Relaxed structures: R-3m Sr3V2O8(01-12) on R-3m CaCN2(01-12)

1 cell of Sr3V2O8(01-12) on 2 of CaCN2(01-12), with [2-1-10] along [01-1-1]; the film is strained by −1.5% and −3.6% in the plane and +2.4% along its normal. The learned potential PET-MAD placed the film on the substrate, for up to three pairs of terminations. DFT then relaxed up to 6 Å on each side of the interface, with the rest of the substrate held and the rest of the film rigid, and the same atoms of each slab alone.

The interface (14 C, 14 Ca, 28 N, 40 O, 15 Sr and 10 V atoms), relaxed in r2SCAN+rVV10:
121
Lattice="0 5.3789 0 -7.3338 0 0 0 0 56" pbc="T T F"
N -5.499 1.681 6.948
N -1.832 1.681 6.948
C -5.498 0.521 7.312
C -1.831 0.521 7.312
Ca -7.33 3.148 7.39
Ca -3.663 3.148 7.39
N -5.497 4.724 7.703
N -1.83 4.724 7.703
N -3.667 2.965 9.79
N 0 2.965 9.79
Ca -5.499 4.524 10.209
Ca -1.832 4.524 10.209
C -3.667 1.831 10.251
C 0 1.831 10.251
N -3.666 0.696 10.712
N 0.001 0.696 10.712
N -5.5 4.2 12.67
N -1.833 4.2 12.67
Ca -3.667 0.379 13.154
Ca 0 0.379 13.154
C -5.5 3.069 13.154
C -1.833 3.069 13.154
N -5.5 1.938 13.638
N -1.833 1.938 13.638
N -3.667 0.071 15.589
N 0 0.071 15.589
Ca -5.5 1.629 16.073
Ca -1.833 1.629 16.073
C -3.667 4.319 16.073
C 0 4.319 16.073
N -3.667 3.188 16.558
N 0 3.188 16.558
N -5.5 1.321 18.509
N -1.833 1.321 18.509
C -5.5 0.19 18.993
C -1.833 0.19 18.993
Ca -3.667 2.879 18.993
Ca 0 2.879 18.993
N -5.5 4.438 19.477
N -1.833 4.438 19.477
N -0.001 2.549 21.423
N -3.662 2.576 21.445
C -3.658 1.435 21.897
Ca -5.528 4.14 21.895
Ca -1.799 4.124 21.926
C -0.004 1.444 21.964
N -3.654 0.29 22.346
N -0.005 0.34 22.502
N -5.562 3.799 24.275
N -1.775 3.775 24.392
Ca -3.674 5.27 24.718
C -5.461 2.688 24.79
C -1.828 2.643 24.869
Ca -7.289 0.012 25.032
N -5.347 1.589 25.329
N -1.898 1.519 25.37
O -4.104 4.65 26.908
Sr -3.576 1.99 27.341
O -6.887 5.006 27.344
V -5.38 4.647 28.046
O -5.316 3.134 28.85
O -2.254 0.593 28.93
O -2.091 3.141 28.949
Sr -0.006 1.69 29.119
O -5.107 0.478 29.221
V -1.98 4.581 29.841
O -0.433 4.753 30.532
Sr -3.695 1.911 30.781
O -3.182 4.522 31.074
O -6.184 1.984 31.378
Sr -5.659 4.615 31.665
O -1.608 1.907 31.956
V -0.054 1.923 32.611
O -4.205 0.583 33.285
O -4.235 3.312 33.324
Sr -2.038 4.628 33.447
O -7.167 0.544 33.584
O -7.218 3.271 33.627
V -4.027 1.932 34.298
O -2.49 1.875 35.002
Sr -5.762 4.609 35.245
O -5.224 1.951 35.531
O -0.921 4.603 35.831
Sr -0.381 1.932 36.124
O -3.658 4.648 36.38
V -2.113 4.613 37.07
O -6.264 3.272 37.743
O -6.294 0.623 37.782
Sr -4.097 1.938 37.906
O -1.892 3.234 38.042
O -1.943 0.581 38.085
V -6.087 4.621 38.756
O -4.549 4.564 39.46
Sr -0.487 1.919 39.704
O -7.283 4.641 39.989
O -2.98 1.914 40.29
Sr -2.44 4.622 40.583
O -5.717 1.958 40.838
V -4.173 1.923 41.528
O -0.99 0.583 42.201
O -1.019 3.312 42.24
Sr -6.157 4.628 42.364
O -3.951 0.544 42.5
O -4.002 3.271 42.543
V -0.812 1.932 43.214
O -6.601 1.963 43.891
Sr -2.528 4.614 44.154
O -2.025 1.863 44.436
O -5.018 4.783 44.758
Sr -4.494 1.981 45.038
O -0.401 4.564 45.298
V -6.196 4.692 46.009
O -3.081 3.489 46.499
Sr -0.853 2.186 46.658
O -5.91 3.265 46.871
O -6.052 0.721 46.952
O -2.815 0.829 47.305
V -2.727 4.541 47.832
O -1.217 4.023 48.328
Sr -4.585 1.97 48.486
O -3.9 4.292 49.035

The strained slab of R-3m Sr3V2O8(01-12) alone (40 O, 15 Sr and 10 V atoms), relaxed in r2SCAN+rVV10:
65
Lattice="0 5.3789 0 -7.3338 0 0 0 0 35.84" pbc="T T F"
O -4.314 4.958 6.805
Sr -3.605 1.881 7.331
O -6.995 5.177 7.525
V -5.476 4.685 8.015
O -5.369 3.012 8.529
O -2.15 3.131 8.871
O -2.292 0.593 8.969
Sr -0.013 1.675 9.191
O -5.13 0.348 9.353
V -2.009 4.537 9.822
O -0.471 4.652 10.542
Sr -3.702 1.871 10.786
O -3.187 4.444 11.072
O -6.172 1.999 11.399
Sr -5.672 4.614 11.684
O -1.596 1.868 11.941
V -0.054 1.919 12.621
O -4.205 0.579 13.294
O -4.234 3.308 13.333
Sr -2.038 4.624 13.457
O -7.166 0.54 13.593
O -7.217 3.267 13.636
V -4.027 1.928 14.307
O -2.489 1.871 15.011
Sr -5.761 4.605 15.255
O -5.223 1.947 15.541
O -0.92 4.599 15.841
Sr -0.38 1.928 16.134
O -3.657 4.644 16.389
V -2.113 4.609 17.079
O -6.293 0.619 17.791
O -6.264 3.268 17.752
Sr -4.097 1.934 17.915
O -1.942 0.577 18.094
O -1.891 3.23 18.051
V -6.086 4.617 18.765
O -4.548 4.56 19.469
Sr -0.487 1.915 19.713
O -7.282 4.637 19.999
O -2.979 1.91 20.299
Sr -2.439 4.618 20.592
O -5.716 1.954 20.847
V -4.172 1.919 21.538
O -0.989 0.579 22.211
O -1.018 3.308 22.25
Sr -6.156 4.624 22.373
O -3.95 0.54 22.51
O -4.002 3.267 22.553
V -0.811 1.928 23.224
O -6.6 1.959 23.9
Sr -2.528 4.61 24.163
O -2.025 1.86 24.446
O -5.018 4.779 24.767
Sr -4.494 1.978 25.048
O -0.4 4.56 25.308
V -6.195 4.688 26.018
O -3.08 3.485 26.509
Sr -0.853 2.182 26.667
O -5.909 3.261 26.88
O -6.051 0.717 26.962
O -2.814 0.825 27.314
V -2.726 4.537 27.841
O -1.216 4.019 28.338
Sr -4.584 1.966 28.496
O -3.899 4.288 29.044
